Relaxed structures: amorphous SiO2/HfO2 with an oxide layer of 75% Tb and 25% Th

Each slab has the added oxide between SiO2 below and HfO2 above. Learned potentials melted, quenched and relaxed it. DFT then relaxed only its middle, for up to 12 steps.

A slab (Hf24O109Si24Tb6Th2), relaxed in r2SCAN:
165
Lattice="10.5 0 0 0 10.5 0 0 0 30" pbc="T T F"
O 3.287 2.171 5.543
O 3.533 9.895 5.487
O 1.272 0.677 5.576
O 3.229 7.18 5.837
O 9.991 2.781 5.93
Si 2.821 0.724 6.09
O 2.45 4.68 6.054
O 5.011 3.895 6.231
O 9.232 0.253 6.279
Si 0.002 1.269 6.337
O 7.404 2.807 6.387
Si 3.462 3.5 6.45
Si 3.416 8.642 6.518
Si 2.376 6.126 6.748
Si 8.826 3.444 6.858
O 0.836 6.633 6.91
O 8.62 5.064 6.957
Si 6.089 3.212 7.234
O 1.993 8.897 7.314
O 7.237 9.408 7.405
O 4.726 8.61 7.451
Si 8.752 9.887 7.579
O 3.221 0.674 7.696
O 6.768 6.92 7.651
Si 0.744 7.982 7.84
O 9.786 8.64 7.751
O 0.48 1.343 7.897
O 3.233 3.182 8.049
O 5.498 1.942 8.056
Si 7.53 5.58 8.073
Si 6.188 8.374 8.069
O 6.457 4.384 8.286
O 3.021 6.167 8.263
O 9.069 2.975 8.4
Si 3.953 1.817 8.598
O 8.807 0.345 8.898
Si 9.789 1.639 8.957
O 1.127 7.624 9.38
O 8.351 5.756 9.461
Si 2.531 6.841 9.649
O 6.026 8.474 9.721
O 3.808 1.577 10.165
O 3.586 7.835 10.351
O 10.321 1.67 10.467
O 2.222 5.574 10.553
O 8.068 3.442 10.843
Si 8.184 5.071 10.912
Si 4.971 8.424 10.996
O 6.138 1.73 11.311
Si 4.66 1.117 11.459
O 4.691 9.991 11.512
O 6.873 5.615 11.636
Si 10.007 0.798 11.811
O 9.499 5.402 11.808
O 10.179 9.735 11.808
Si 7.444 2.447 11.94
O 1.642 3.597 12.047
Si 2.282 5.078 12.055
O 8.497 1.249 12.332
O 5.242 7.761 12.448
O 3.728 5.138 12.676
O 3.972 1.611 12.82
O 0.516 1.42 12.93
O 1.233 6.024 12.937
O 7.151 3.187 13.346
Si 10.207 5.413 13.253
Tb 0.483 8.395 13.289
Si 1.02 2.873 13.353
Th 5.731 5.272 13.456
O 10.351 3.909 13.894
O 2.2 9.376 14.072
Tb 4.482 9.358 14.106
O 9.636 6.535 14.221
Si 3.698 2.115 14.378
O 2.168 2.721 14.461
O 4.735 3.307 14.722
O 6.258 0.05 14.8
Tb 7.89 1.463 14.855
O 3.597 0.728 15.212
O 10.257 9.076 15.172
O 5.618 6.256 15.419
O 10.018 1.305 15.5
Hf 1.254 0.02 15.685
O 4.647 8.585 16.213
Th 9.76 7.157 16.562
Si 4.877 7.054 16.7
O 7.206 2.197 16.757
O 8.135 5.723 16.802
Tb 5.35 0.403 16.895
Tb 5.035 4.103 16.872
O 3.645 5.993 16.913
O 1.597 1.569 17.095
O 1.607 9.305 17.146
Tb 10.269 2.693 17.205
O 4.257 2.222 17.308
O 0.846 5.841 17.258
O 5.81 6.901 18.05
O 9.327 1.149 18.498
O 6.336 3.98 18.645
O 8.795 7.389 18.643
O 3.872 0.226 18.704
O 6.526 0.485 18.738
Hf 2.742 2.142 18.728
O 8.907 3.982 18.72
O 3.632 4.135 18.711
Hf 2.293 5.698 18.685
Hf 7.528 5.735 18.76
Hf 7.514 2.21 18.929
O 3.153 7.528 18.949
O 1.109 3.499 19.038
Hf 2.332 9.407 19.038
O 1.45 0.756 19.723
O 0.539 8.93 19.728
O 0.716 5.964 20.048
Hf 10.049 0.374 20.222
Hf 5.187 0.298 20.326
Hf 4.975 4.014 20.337
Hf 10.14 4.16 20.296
Hf 4.824 7.429 20.267
O 6.091 5.818 20.366
Hf 9.816 7.53 20.353
O 5.987 8.996 20.361
O 6.191 2.255 20.514
O 3.618 2.289 20.646
O 9.059 2.248 20.742
O 3.534 5.654 20.75
O 8.738 5.689 20.706
O 3.498 9.27 20.802
O 8.844 9.302 20.824
O 4.742 0.487 22.402
O 9.993 0.477 22.416
O 4.743 3.984 22.402
O 9.995 3.979 22.419
O 4.744 7.486 22.398
O 9.995 7.481 22.419
O 2.215 0.481 22.597
O 7.467 0.49 22.609
O 2.217 3.984 22.6
O 7.469 3.987 22.607
O 2.214 7.484 22.596
O 7.471 7.489 22.608
Hf 3.334 2.233 22.883
Hf 8.585 2.237 22.903
Hf 3.333 5.736 22.883
Hf 8.586 5.737 22.903
Hf 3.333 9.234 22.881
Hf 8.585 9.239 22.901
Hf 0.753 0.479 23.996
Hf 5.994 0.489 23.99
Hf 0.754 3.981 23.998
Hf 5.995 3.988 23.99
Hf 0.753 7.482 23.997
Hf 5.995 7.488 23.987
O 1.904 2.23 24.415
O 4.704 2.24 24.359
O 7.145 2.24 24.425
O 9.963 2.231 24.371
O 1.901 5.735 24.415
O 4.702 5.741 24.357
O 7.143 5.739 24.42
O 9.958 5.729 24.376
O 1.902 9.229 24.415
O 4.703 9.238 24.355
O 7.142 9.24 24.421
O 9.958 9.237 24.375

A slab (Hf24O109Si24Tb6Th2), relaxed in r2SCAN:
165
Lattice="10.5 0 0 0 10.5 0 0 0 29" pbc="T T F"
O 6.418 1.572 5.16
O 6.151 4.342 5.186
O 4.098 6.416 5.161
O 1.29 6.825 5.205
O 8.534 3.008 5.333
O 9.166 7.465 5.305
O 7.341 9.453 5.467
O 0.769 2.7 5.732
Si 6.956 3.012 5.729
O 6.619 6.899 5.737
O 4.811 10.078 5.725
O 10.021 4.987 5.795
Si 5.498 5.743 5.793
Si 6.309 0.128 5.919
Si 10.364 6.546 5.935
Si 2.75 7.057 5.9
Si 7.791 7.989 6.02
Si 9.867 3.431 6.14
O 2.774 8.665 6.131
O 2.642 0.963 6.19
Si 3.431 10.082 6.554
Si 2.055 2.389 6.688
O 3.116 3.634 6.708
O 5.06 5.32 7.3
O 2.64 6.227 7.294
O 6.863 2.955 7.362
O 6.517 0.387 7.504
O 10.346 6.828 7.546
O 8.091 8.083 7.628
O 9.66 3.035 7.715
Si 3.524 4.917 7.653
O 1.585 2.335 8.246
O 3.594 10.123 8.16
Si 6.589 1.735 8.39
Si 9.029 7.041 8.467
O 8.13 5.674 8.64
Si 0.17 2.72 8.919
O 5.106 1.932 9.042
O 3.262 4.755 9.203
Si 2.983 9.736 9.612
O 7.538 1.371 9.669
O 1.37 9.984 9.663
O 10.17 1.477 9.767
O 0.19 4.008 9.925
O 9.672 7.451 9.91
O 3.259 8.226 10.027
O 6.149 4.487 10.068
Si 7.347 5.572 10.068
Tb 2.535 6.299 10.446
Si 4.55 1.633 10.539
O 6.78 7.037 10.493
Si 0.355 0.299 10.614
O 3.569 0.377 10.614
O 9.639 9.793 10.976
O 3.972 3.041 11.084
O 8.513 5.118 11.125
Si 7.234 0.754 11.175
Si 5.028 4.26 11.244
O 6.963 9.634 11.167
Si 9.994 4.483 11.312
Si 9.718 8.242 11.346
O 5.771 1.355 11.565
O 4.231 5.616 11.609
Si 6.944 8.111 11.735
O 0.665 5.522 11.832
O 0.903 0.881 12.001
O 0.547 7.93 12.237
O 8.166 1.455 12.299
O 8.473 7.822 12.274
O 9.733 3.446 12.483
O 5.896 4.058 12.611
O 5.956 7.75 12.93
Si 0.949 6.58 13.107
O 2.517 6.605 13.369
Hf 0.001 1.844 13.474
Hf 7.414 3.013 13.524
Th 4.802 6.079 13.875
O 1.629 2.48 14.203
O 0.192 6.174 14.448
O 9.63 0.327 14.593
O 6.807 1.711 14.765
O 9.063 2.939 14.837
O 6.914 4.833 14.853
O 3.87 4.502 15.302
O 8.769 8.317 15.348
O 4.055 7.635 15.481
O 0.861 8.956 15.536
O 4.051 1.128 15.619
Th 8.646 6.139 15.601
Si 9.849 9.491 15.553
Tb 2.898 9.8 15.65
Hf 2.764 2.672 15.828
Hf 8.313 1.57 16.071
Tb 2.282 6.197 16.112
O 1.599 1.064 16.644
O 1.454 4.152 16.68
O 9.335 10.324 16.942
Tb 5.693 4.385 17.118
O 7.013 6.353 17.177
O 6.905 2.378 17.322
O 9.485 5.683 17.625
Tb 5.398 7.874 17.618
O 3.852 9.589 17.601
O 6.727 9.707 17.602
Tb 5.254 0.901 17.727
O 9.388 2.519 17.675
O 3.978 2.859 17.661
O 4.213 5.922 17.695
O 1.816 6.956 18.034
Hf 0.258 0.755 18.16
Hf 0.195 4.126 18.276
O 1.101 9.706 18.948
O 1.11 2.311 19.01
O 6.93 4.388 19.047
Hf 8.06 6.194 19.217
Hf 7.883 2.585 19.303
Hf 3.023 6.105 19.314
Hf 2.971 2.884 19.423
O 6.714 7.773 19.422
Hf 7.8 9.545 19.359
Hf 2.927 9.593 19.389
O 1.697 4.591 19.49
O 6.722 0.95 19.558
O 9.288 0.772 19.719
O 3.816 0.913 19.693
O 9.174 7.935 19.738
O 9.338 4.323 19.847
O 3.969 7.906 19.787
O 4.18 4.407 19.904
O 2.858 2.643 21.472
O 8.108 2.643 21.475
O 2.858 6.145 21.473
O 8.108 6.144 21.475
O 2.859 9.643 21.472
O 8.109 9.641 21.474
O 0.136 2.64 21.675
O 5.387 2.642 21.67
O 0.136 6.14 21.673
O 5.387 6.141 21.669
O 0.137 9.641 21.672
O 5.387 9.643 21.669
Hf 4.276 0.893 21.957
Hf 9.526 0.888 21.959
Hf 4.275 4.393 21.955
Hf 9.524 4.389 21.96
Hf 4.274 7.892 21.955
Hf 9.524 7.89 21.96
Hf 1.612 2.64 23.059
Hf 6.861 2.641 23.06
Hf 1.612 6.139 23.06
Hf 6.861 6.141 23.06
Hf 1.613 9.639 23.059
Hf 6.86 9.641 23.059
O 2.909 0.892 23.429
O 8.158 0.89 23.432
O 2.907 4.392 23.428
O 8.157 4.393 23.433
O 2.908 7.892 23.431
O 8.157 7.892 23.434
O 0.467 0.889 23.485
O 5.716 0.893 23.482
O 0.467 4.39 23.488
O 5.716 4.393 23.483
O 0.468 7.89 23.484
O 5.716 7.892 23.481

A slab (Hf24O109Si24Tb6Th2), relaxed in r2SCAN:
165
Lattice="10.5 0 0 0 10.5 0 0 0 29" pbc="T T F"
O 2.559 4.74 5.001
O 4.433 6.752 5.014
O 5.259 4.156 5.07
O 10.474 4.151 5.338
Si 4.066 5.213 5.448
O 2.59 8.597 5.447
O 5.133 9.379 5.51
O 5.955 1.586 5.555
O 7.864 3.404 5.748
O 10.284 9.016 5.725
Si 6.244 3.152 5.935
Si 4.122 8.143 5.853
Si 1.242 4.993 5.952
O 0.971 6.608 5.984
O 7.634 10.082 6.011
Si 6.064 0.06 6.169
Si 1.165 8.214 6.155
Si 9.262 3.897 6.412
Si 8.955 9.348 6.651
O 3.843 5.244 7.047
O 9.126 5.378 7.054
O 8.441 7.936 7.225
O 5.896 3.523 7.481
O 1.379 4.453 7.504
O 4.256 7.725 7.452
O 9.848 2.943 7.627
O 5.434 0.229 7.668
O 1.408 8.662 7.688
O 6.817 6.023 7.828
Si 8.358 6.497 7.904
O 9.446 10.3 7.865
Si 3.867 6.323 8.241
Si 6.134 4.733 8.542
Si 0.545 3.571 8.601
O 2.443 6.574 8.959
Si 5.821 0.512 9.222
O 7.383 1.034 9.18
Si 1.996 8.124 9.193
Si 8.804 0.262 9.25
O 4.852 5.474 9.253
O 1.495 2.655 9.511
O 8.784 6.539 9.458
O 7.34 4.274 9.603
O 10.141 4.401 9.668
O 9.91 1.228 9.838
O 3.4 8.762 9.765
O 5.895 9.511 9.91
O 4.857 1.414 10.105
Si 8.74 5.067 10.142
O 8.634 9.477 10.233
O 1.048 8.165 10.549
Si 0.634 1.848 10.655
Si 4.728 8.791 10.713
O 1.624 0.822 11.381
O 5.296 7.476 11.477
O 8.588 4.984 11.717
O 10.38 2.643 11.838
Si 8.563 9.696 11.823
Tb 3.71 1.479 12.008
O 4.243 9.739 11.978
Si 0.807 8.311 12.165
O 8.342 0.731 12.255
Th 8.038 2.969 12.416
O 10.12 9.417 12.396
O 4.915 5.309 12.747
O 7.623 8.773 12.709
O 5.315 2.724 12.825
O 0.391 6.956 12.947
Si 5.352 6.84 13.007
O 2.004 9.023 13.055
Tb 0.347 1.069 13.417
Si 3.587 9.176 13.394
O 2.208 2.163 13.714
Si 5.223 4.048 13.75
O 4.218 7.76 13.793
O 6.567 6.784 14.098
O 9.254 2.586 14.15
O 6.819 4.11 14.207
O 3.99 10.437 14.301
Si 0.168 6.42 14.512
O 9.184 5.692 14.686
Th 8.16 8.913 14.883
O 4.305 4.183 15.033
O 1.307 5.436 14.996
O 9.673 0.01 15.106
Tb 2.259 3.494 15.34
O 10.414 7.762 15.445
Hf 7.493 5.48 15.526
O 6.797 0.112 15.654
Tb 8.804 1.76 16.017
Hf 4.79 0.189 16.161
O 7.477 7.354 16.425
O 3.802 1.906 16.516
O 0.396 2.608 16.601
O 3.542 9.331 16.751
O 7.598 3.715 16.921
Tb 0.196 7.987 17.62
O 8.865 9.34 17.945
Tb 3.999 7.791 18.128
O 5.656 1.202 18.2
O 5.808 6.463 18.245
O 1.983 6.756 18.235
O 5.826 9.146 18.154
O 9.13 6.613 18.283
O 2.084 1.123 18.412
O 9.034 1.664 18.393
Hf 7.41 7.908 18.446
Hf 3.817 2.312 18.454
Hf 0.56 2.498 18.523
Hf 7.12 2.712 18.627
O 2.412 3.763 18.635
O 5.258 3.677 18.938
O 0.114 4.218 19.466
O 0.466 9.382 19.462
Hf 1.938 5.481 19.719
Hf 9.114 10.486 19.693
O 3.775 9.262 19.813
Hf 5.675 10.361 19.811
O 7.576 4.185 19.852
Hf 5.748 5.37 19.86
Hf 9.159 5.496 19.897
Hf 2.105 10.38 19.954
O 7.457 9.323 20.086
O 3.853 6.201 20.212
O 0.332 1.313 20.33
O 3.917 1.324 20.298
O 7.277 1.347 20.277
O 7.367 6.685 20.31
O 0.358 6.592 20.403
O 2.111 0.152 21.976
O 5.609 0.153 21.976
O 9.112 0.152 21.976
O 2.109 5.403 21.974
O 5.61 5.404 21.974
O 9.111 5.403 21.973
O 2.11 2.678 22.168
O 5.61 2.679 22.17
O 9.108 2.679 22.168
O 2.109 7.93 22.166
O 5.61 7.93 22.169
O 9.11 7.929 22.168
Hf 0.358 1.563 22.457
Hf 3.859 1.563 22.459
Hf 7.359 1.564 22.459
Hf 0.359 6.814 22.456
Hf 3.859 6.814 22.456
Hf 7.359 6.814 22.457
Hf 2.11 4.149 23.557
Hf 5.61 4.15 23.557
Hf 9.11 4.15 23.557
Hf 2.11 9.399 23.558
Hf 5.611 9.4 23.559
Hf 9.111 9.399 23.559
O 0.361 0.194 23.933
O 3.86 0.193 23.934
O 7.36 0.192 23.933
O 0.359 5.444 23.931
O 3.859 5.444 23.931
O 7.362 5.443 23.93
O 0.359 3.002 23.98
O 3.86 3.002 23.983
O 7.359 3.002 23.986
O 0.36 8.251 23.982
O 3.859 8.252 23.983
O 7.36 8.251 23.984

A slab (Hf24O109Si24Tb6Th2), relaxed in r2SCAN:
165
Lattice="10.5 0 0 0 10.5 0 0 0 29" pbc="T T F"
O 8.712 0.802 5.056
O 3.571 0.845 5.223
O 0.924 1.578 5.171
O 3.072 6.178 5.212
O 9.361 3.34 5.298
O 2.744 3.464 5.312
O 8.337 8.736 5.498
O 6.132 10.405 5.454
Si 9.87 1.815 5.636
O 0.664 5.128 5.619
Si 2.43 1.911 5.74
O 8.807 6.131 5.708
O 4.128 8.732 5.682
Si 7.721 10.218 5.8
Si 2.249 4.91 5.86
Si 9.651 4.77 6.042
Si 4.583 10.281 5.981
Si 3.612 7.319 6.268
Si 8.448 7.494 6.538
O 4.711 6.505 7.146
O 9.931 1.533 7.239
O 7.008 7.413 7.232
O 2.352 7.602 7.278
O 2.51 1.845 7.367
O 7.852 10.403 7.412
O 2.392 4.998 7.485
O 4.439 0.126 7.584
O 9.295 4.494 7.614
O 9.434 7.773 7.816
O 7.606 2.42 7.908
O 6.715 4.896 7.996
Si 6.062 6.389 8.007
Si 8.604 1.15 8.093
Si 2.115 6.365 8.317
Si 3.667 1.329 8.386
Si 7.96 3.932 8.367
O 4.771 2.489 8.762
O 0.713 6.5 9.103
Si 9.863 7.358 9.274
O 3.156 6.576 9.513
O 5.74 6.825 9.524
O 3.018 0.542 9.616
O 9.066 0.76 9.579
O 8.382 3.996 9.963
O 8.743 6.523 10.04
O 9.985 8.747 10.075
Si 4.897 3.034 10.327
Si 4.481 6.232 10.384
O 4.755 4.643 10.455
Si 9.426 10.121 10.666
Tb 3.445 9.314 10.81
O 5.537 9.595 10.801
Si 8.69 5.226 11.007
O 6.261 2.539 11.066
O 3.703 2.451 11.248
O 0.144 0.007 11.627
O 8.04 10.125 11.582
O 4.184 7.149 11.655
O 10.047 5.166 11.886
O 7.37 5.432 11.938
O 2.08 4.389 11.958
Si 6.548 9.467 12.001
Si 2.692 2.962 12.386
Hf 7.341 1.726 12.474
O 9.282 2.048 12.452
O 1.523 1.879 12.579
O 6.818 8.015 12.608
Si 0.106 1.174 12.749
Si 0.912 5.195 12.826
O 3.313 9.479 12.955
O 6.19 0.129 13.144
Si 6.885 6.47 13.11
O 1.549 6.61 13.231
O 5.424 6.024 13.673
O 3.519 2.908 13.794
Tb 3.513 7.4 13.774
O 0.71 4.245 14.142
O 10.47 0.491 14.206
O 7.014 2.594 14.188
O 7.933 6.326 14.296
Tb 4.058 0.36 14.462
Tb 5.248 4.051 14.635
O 2.188 1.184 15.502
O 4.337 8.945 15.511
Si 0.683 0.542 15.672
O 3.569 5.001 15.774
Th 1.805 3.593 15.888
O 5.065 1.952 16.053
Hf 8.134 6.671 16.215
O 8.728 8.49 16.249
O 0.618 9.643 16.415
O 10.429 1.787 16.472
Th 7.421 2.172 16.487
O 6.509 4.225 16.481
O 9.82 5.548 16.539
O 6.167 7.095 16.962
Hf 4.959 8.698 17.402
O 5.973 0.038 17.591
Tb 4.84 5.329 17.757
Hf 9.869 8.932 17.845
O 8.701 0.378 17.904
O 3.448 3.345 17.927
Hf 4.544 1.558 17.998
O 3.657 7.223 18.039
O 3.413 10.413 18.047
O 8.697 3.353 18.07
O 0.823 3.695 18.075
O 8.65 6.969 18.274
Hf 10.176 5.531 18.492
O 0.708 7.407 18.515
Hf 10.142 1.79 18.606
O 6.305 2.289 18.801
O 0.493 10.345 18.93
O 6.046 8.547 19.349
O 6.416 5.308 19.387
Tb 7.264 10.495 19.534
Hf 2.288 3.638 19.633
Hf 2.422 7 19.619
Hf 2.288 0.131 19.718
Hf 7.546 3.659 19.701
Hf 7.339 7.14 19.737
O 1.167 1.963 19.93
O 1.179 5.338 19.889
O 3.696 1.735 20.047
O 3.653 5.296 20.02
O 8.702 8.804 20.044
O 8.904 5.22 20.146
O 8.766 1.882 20.176
O 3.109 8.82 20.222
O 2.378 0.067 21.799
O 7.631 0.061 21.797
O 2.379 3.554 21.79
O 7.634 3.572 21.789
O 2.385 7.043 21.796
O 7.637 7.072 21.788
O 4.903 0.064 21.993
O 10.157 0.063 22.004
O 4.908 3.563 21.977
O 10.156 3.565 21.991
O 4.91 7.06 21.979
O 10.164 7.066 21.988
Hf 3.787 1.815 22.279
Hf 9.044 1.815 22.282
Hf 3.788 5.31 22.273
Hf 9.044 5.318 22.275
Hf 3.795 8.809 22.277
Hf 9.044 8.813 22.287
Hf 1.129 0.061 23.387
Hf 6.375 0.065 23.378
Hf 1.128 3.561 23.378
Hf 6.372 3.567 23.37
Hf 1.127 7.057 23.38
Hf 6.378 7.063 23.37
O 7.664 1.822 23.744
O 2.417 5.301 23.75
O 7.664 5.322 23.74
O 2.42 8.805 23.744
O 2.418 1.814 23.756
O 5.225 1.82 23.803
O 10.477 1.816 23.812
O 5.223 5.314 23.799
O 10.474 5.316 23.808
O 5.229 8.811 23.801
O 7.667 8.814 23.753
O 10.479 8.808 23.817

A slab (Hf24O109Si24Tb6Th2), relaxed in r2SCAN:
165
Lattice="10.5 0 0 0 10.5 0 0 0 30" pbc="T T F"
O 4.519 5.859 5.478
O 6.736 7.377 5.617
O 4.384 8.617 5.579
O 4.951 3.143 5.812
O 5.227 0.574 6.014
O 8.844 5.83 5.955
Si 5.155 7.275 6.001
O 8.979 3.137 6.154
O 2.621 10.382 6.266
O 0.638 4.596 6.411
Si 4.517 4.554 6.469
Si 4.161 9.939 6.486
Si 8.043 7.101 6.551
O 9.036 8.365 6.614
O 8.569 0.456 6.66
O 1.422 2.11 6.721
Si 9.541 4.578 6.67
Si 5.426 1.963 6.829
Si 8.461 1.982 7.176
O 3.075 4.313 7.162
Si 1.598 0.597 7.302
Si 1.624 3.633 7.276
O 6.899 2.22 7.395
Si 9.264 9.726 7.45
O 0.322 10.137 7.495
O 5.689 4.797 7.576
O 5.017 7.252 7.627
O 7.51 6.721 8.049
O 4.37 9.854 8.125
O 4.508 1.939 8.183
O 9.303 4.631 8.304
Si 6.006 6.187 8.348
O 9.339 2.092 8.557
O 2.257 0.732 8.781
O 1.1 3.578 8.829
O 8.564 9.489 8.917
Si 3.866 0.668 8.967
Si 10.008 3.449 9.189
O 5.816 5.906 9.902
O 4.183 0.392 10.529
Si 8.141 9.404 10.484
O 6.611 9.959 10.569
O 9.744 3.831 10.737
O 3.704 7.069 10.876
O 3.889 4.366 11.006
Si 4.658 5.804 11.041
O 8.238 7.907 10.979
O 9.044 10.4 11.402
Si 5.474 0.044 11.525
O 1.616 3.205 11.665
Th 2.526 8.718 11.728
Tb 9.367 6.368 11.831
O 0.896 7.186 11.863
O 1.136 10.454 11.936
Si 0.093 3.416 12.128
O 5.992 1.397 12.245
Si 3.007 3.789 12.265
Si 10.19 0.416 12.405
O 5.46 5.835 12.441
O 9.979 2.014 12.609
O 4.851 9.529 12.635
O 3.731 2.478 12.914
O 10.385 4.668 13.091
Si 5.208 2.164 13.447
O 2.807 4.895 13.385
O 7.641 5.683 13.657
O 6.025 3.529 13.821
Si 6.051 5.181 13.777
O 9.589 7.318 13.854
O 2.494 8.323 13.897
Tb 1.315 6.309 13.962
O 10.023 10.367 13.967
O 7.44 10.138 14.466
Si 8.416 6.7 14.746
O 5.147 1.188 14.763
Th 5.483 9.182 14.964
Si 8.833 0.057 15.08
O 5.383 5.78 15.094
O 7.239 7.679 15.372
Tb 1.333 9.213 15.574
O 8.594 1.6 15.72
O 8.843 5.837 16.028
O 1.359 1.272 16.147
O 0.951 7.067 16.058
O 9.687 10.03 16.407
Tb 6.345 1.875 16.48
O 3.944 8.953 16.588
O 3.429 3.265 16.767
Si 1.997 2.569 16.901
O 0.531 3.395 16.947
Tb 6.592 5.991 16.855
O 6.94 3.843 16.992
O 6.593 10.178 17.141
Hf 9.991 1.534 17.156
Tb 0.089 5.591 17.486
O 1.672 9.596 17.659
O 2.153 2.116 18.514
O 8.648 2.433 18.536
O 8.41 5.481 18.527
O 5.581 7.543 18.46
Hf 3.343 8.836 18.545
O 2.146 4.895 18.613
O 5.505 2.328 18.682
O 5.364 4.98 18.668
O 8.806 8.209 18.716
O 1.695 7.446 18.782
Hf 6.87 9.088 18.771
Hf 3.719 3.734 18.889
Hf 7.185 3.913 19.008
Hf 0.285 8.964 19.011
O 10.211 0.471 19.059
O 4.838 10.028 19.38
O 0.014 5.617 20.032
O 2.017 9.914 20.027
O 7.316 0.109 20.059
Hf 8.749 6.605 20.222
Hf 5.481 1.155 20.279
Hf 1.753 1.299 20.276
Hf 8.842 1.435 20.29
Hf 1.979 6.117 20.259
Hf 5.348 6.386 20.26
O 3.63 7.638 20.517
O 3.613 2.245 20.627
O 3.727 5.015 20.587
O 7.086 5.289 20.599
O 7.131 2.574 20.739
O 6.975 7.871 20.696
O 0.096 2.374 20.812
O 10.424 8.095 20.785
O 1.836 1.367 22.405
O 5.328 1.365 22.406
O 8.823 1.365 22.407
O 1.832 6.624 22.38
O 5.325 6.619 22.384
O 8.824 6.62 22.381
O 1.832 3.894 22.59
O 5.328 3.892 22.601
O 8.828 3.891 22.596
O 5.337 9.148 22.581
O 8.832 9.149 22.579
O 1.835 9.151 22.578
Hf 0.081 2.779 22.888
Hf 3.579 2.776 22.892
Hf 7.077 2.778 22.894
Hf 0.083 8.034 22.859
Hf 3.584 8.031 22.86
Hf 7.083 8.03 22.863
Hf 1.835 0.11 23.983
Hf 5.335 0.11 23.985
Hf 8.833 0.109 23.984
Hf 1.831 5.372 23.969
Hf 5.328 5.372 23.976
Hf 8.83 5.372 23.971
O 0.079 6.664 24.33
O 3.577 6.664 24.338
O 7.077 6.664 24.339
O 0.082 1.405 24.358
O 3.582 1.404 24.367
O 7.077 1.406 24.368
O 0.082 4.224 24.405
O 3.576 4.222 24.413
O 7.08 4.224 24.411
O 0.084 9.461 24.397
O 3.586 9.46 24.397
O 7.087 9.461 24.402
